Relaxed structures: Pm-3m ScPd3(100) on R-3m NaHoS2(10-14)

2 cells of ScPd3(100) on 1 of NaHoS2(10-14), with [010] along [1-210]; the film is strained by +0.5% and −0.8% in the plane and +0.4% along its normal. The learned potential PET-MAD placed the film on the substrate, for up to three pairs of terminations. DFT then relaxed up to 6 Å on each side of the interface, with the rest of the substrate held and the rest of the film rigid, and the same atoms of each slab alone.

The interface (7 Ho, 7 Na, 18 Pd, 14 S and 6 Sc atoms), relaxed in r2SCAN+rVV10:
52
Lattice="3.9324 0 0 0 7.9703 0 0 0 43.2" pbc="T T F"
S 1.969 6.377 6.839
S 1.967 2.114 7.046
Na 0.003 4.295 6.966
Ho 0.002 0.184 7.13
S 0 0.345 9.775
Ho 1.966 2.267 9.777
Na 1.965 6.213 9.766
S 3.931 4.143 9.867
S 1.966 2.31 12.541
Na 0 0.209 12.616
Ho 0 4.194 12.616
S 1.966 6.079 12.691
S 0 4.25 15.34
Na 1.966 2.15 15.415
Ho 1.966 6.135 15.415
S 0 0.049 15.49
S 1.966 6.191 18.139
Ho 0 0.105 18.214
Na 0 4.09 18.214
S 1.966 1.989 18.289
S 0.001 0.17 20.93
Ho 1.967 2.061 21.018
Na 1.968 6.016 21.018
S 0.001 3.915 21.147
Na 0.002 7.928 23.723
S 1.968 2.068 23.783
Ho 0.002 4.018 23.927
S 1.968 5.889 23.873
Sc 1.97 1.956 26.42
Sc 1.97 5.975 26.436
Pd 0.003 3.955 26.628
Pd 0.003 7.963 26.618
Pd 1.97 3.965 28.444
Pd 0.004 5.965 28.445
Pd 0.004 1.967 28.453
Pd 1.97 7.954 28.459
Sc 1.97 1.973 30.438
Pd 0.004 3.966 30.429
Sc 1.97 5.961 30.436
Pd 0.004 7.951 30.442
Pd 0.003 1.974 32.386
Pd 1.97 3.967 32.386
Pd 0.003 5.959 32.386
Pd 1.97 7.952 32.386
Sc 1.971 1.975 34.423
Pd 0.003 3.969 34.35
Sc 1.971 5.96 34.423
Pd 0.003 7.954 34.35
Pd 0.002 1.975 36.283
Pd 1.969 3.967 36.285
Pd 0.002 5.96 36.283
Pd 1.969 7.952 36.285

The strained slab of Pm-3m ScPd3(100) alone (18 Pd and 6 Sc atoms), relaxed in r2SCAN+rVV10:
24
Lattice="3.9324 0 0 0 7.9703 0 0 0 23.04" pbc="T T F"
Pd 0.005 3.971 6.627
Pd 0.005 7.956 6.627
Sc 1.972 1.978 6.73
Sc 1.972 5.963 6.73
Pd 0.005 1.978 8.556
Pd 1.972 3.971 8.554
Pd 0.005 5.963 8.556
Pd 1.972 7.956 8.554
Sc 1.972 1.978 10.562
Pd 0.005 3.971 10.556
Sc 1.972 5.964 10.562
Pd 0.005 7.956 10.556
Pd 0.005 1.978 12.51
Pd 1.972 3.971 12.51
Pd 0.005 5.963 12.51
Pd 1.972 7.956 12.51
Sc 1.973 1.979 14.547
Pd 0.005 3.973 14.474
Sc 1.973 5.964 14.547
Pd 0.005 7.958 14.474
Pd 0.004 1.979 16.407
Pd 1.971 3.971 16.409
Pd 0.004 5.964 16.407
Pd 1.971 7.956 16.409

The interface (7 Ho, 7 Na, 18 Pd, 14 S and 6 Sc atoms), relaxed in r2SCAN+rVV10:
52
Lattice="3.9324 0 0 0 7.9703 0 0 0 43.2" pbc="T T F"
S 1.969 6.377 7.05
Na 0.003 4.295 7.178
Ho 0.002 0.184 7.342
S 1.967 2.114 7.257
S 0 0.345 9.987
Ho 1.966 2.267 9.989
Na 1.965 6.213 9.978
S 3.931 4.143 10.079
Na 0 0.209 12.828
S 1.966 2.31 12.752
Ho 0 4.194 12.828
S 1.966 6.079 12.903
Na 1.966 2.15 15.626
S 0 4.25 15.551
Ho 1.966 6.135 15.626
S 0 0.049 15.701
Ho 0 0.105 18.425
Na 0 4.09 18.425
S 1.966 6.191 18.35
S 1.966 1.989 18.5
S 0.001 0.168 21.139
Ho 1.968 2.061 21.241
Na 1.968 6.026 21.248
S 0.002 3.935 21.327
Na 0.006 0.021 23.885
S 1.97 2.07 23.99
Ho 0.006 4.025 24.061
S 1.969 5.912 24.24
Pd 1.994 0.275 26.267
Pd 0.029 2.223 26.294
Pd 1.993 4.228 26.271
Pd 0.032 6.205 26.255
Pd 0.026 0.203 28.249
Sc 1.994 2.195 28.222
Sc 1.993 6.219 28.194
Pd 0.025 4.2 28.253
Pd 1.993 0.217 30.22
Pd 0.027 2.213 30.221
Pd 1.993 4.208 30.217
Pd 0.027 6.195 30.217
Pd 0.027 0.222 32.184
Sc 1.994 2.212 32.162
Pd 0.027 4.207 32.184
Sc 1.994 6.197 32.162
Pd 1.992 0.219 34.179
Pd 0.027 2.213 34.179
Pd 1.992 4.204 34.179
Pd 0.027 6.198 34.179
Pd 0.022 0.219 36.1
Sc 1.994 2.214 36.106
Pd 0.022 4.204 36.1
Sc 1.994 6.199 36.106

The strained slab of Pm-3m ScPd3(100) alone (18 Pd and 6 Sc atoms), relaxed in r2SCAN+rVV10:
24
Lattice="3.9324 0 0 0 7.9703 0 0 0 23.04" pbc="T T F"
Pd 1.995 0.223 6.62
Pd 0.028 2.216 6.628
Pd 1.995 4.208 6.62
Pd 0.028 6.201 6.628
Pd 0.029 0.223 8.545
Sc 1.995 2.215 8.522
Pd 0.029 4.208 8.545
Sc 1.995 6.2 8.522
Pd 1.995 0.223 10.521
Pd 0.029 2.216 10.523
Pd 1.995 4.208 10.521
Pd 0.029 6.201 10.523
Pd 0.029 0.224 12.488
Sc 1.996 2.214 12.466
Pd 0.029 4.209 12.488
Sc 1.996 6.199 12.466
Pd 1.994 0.221 14.483
Pd 0.029 2.215 14.483
Pd 1.994 4.206 14.483
Pd 0.029 6.2 14.483
Pd 0.024 0.221 16.404
Sc 1.996 2.216 16.41
Pd 0.024 4.206 16.404
Sc 1.996 6.201 16.41
